Relaxed point defects in Rb2SbBr5 (Pnma)

Each is one defect in a periodic cell, named by the atoms that it adds and removes. Nearby atoms may have rearranged, and its site needn't be the most stable one. Unless it was free, the lattice is the bulk crystal's, which may come from another functional.

One Br vacancy (Br39Rb16Sb8, net moment 1 μB), relaxed in r2SCAN+rVV10:
63
Lattice="9.7606 -7.6117 0 9.7606 7.6117 0 19.5211 0 15.4348" pbc="T T T"
Br 0.186 -0.031 0.003
Br 9.566 -3.807 0.096
Sb 11.772 2.023 0.923
Sb 12.012 -5.801 0.992
Rb 16.724 1.816 1.343
Rb 6.899 2.008 1.316
Br 13.499 0.124 1.583
Br 13.325 -3.596 1.718
Br 16.683 -1.78 1.831
Br 13.204 4.213 1.776
Br 6.866 -1.537 1.867
Rb 19.847 -1.974 3.036
Rb 10.156 -1.907 2.963
Br 20.321 1.721 3.29
Br 10.372 1.87 3.261
Br 15.076 -5.894 4.37
Br 15.213 1.861 4.423
Rb 14.999 -1.989 4.71
Rb 15.07 5.546 4.775
Br 18.118 -3.74 5.869
Br 21.567 -1.957 5.92
Br 11.78 -1.87 5.888
Br 8.496 -0.085 5.986
Br 18.297 -0.091 5.994
Br 18.245 3.848 5.957
Rb 11.709 1.861 6.422
Rb 21.487 1.824 6.465
Sb 16.568 -5.773 6.692
Sb 16.646 1.851 6.752
Br 14.704 -0.098 7.69
Br 24.474 -0.111 7.731
Br 14.604 3.696 7.739
Br 24.302 3.701 7.694
Sb 22.431 -1.964 8.701
Sb 22.399 5.67 8.675
Rb 17.561 -1.963 8.98
Rb 27.342 -1.961 9.023
Br 20.766 -3.895 9.441
Br 27.243 1.927 9.437
Br 20.744 3.733 9.421
Br 20.878 0.056 9.508
Br 30.578 0.064 9.471
Br 17.501 1.849 9.533
Rb 24.009 -5.825 10.695
Rb 24.031 1.809 10.74
Br 23.901 -2.01 10.997
Br 23.837 5.645 10.987
Br 18.942 -1.931 12.137
Br 28.664 -1.982 12.196
Rb 28.794 1.856 12.45
Rb 19.066 1.967 12.523
Br 35.507 0.214 13.64
Br 22.304 2.13 13.591
Br 32.069 2.112 13.552
Br 25.666 0.216 13.695
Br 25.63 3.873 13.766
Br 25.575 -3.749 13.944
Rb 22.392 -1.885 14.031
Rb 32.138 -1.925 14.11
Sb 27.308 5.791 14.458
Sb 27.294 -1.858 14.577
Br 29.473 0.013 15.426
Br 29.145 3.785 15.429
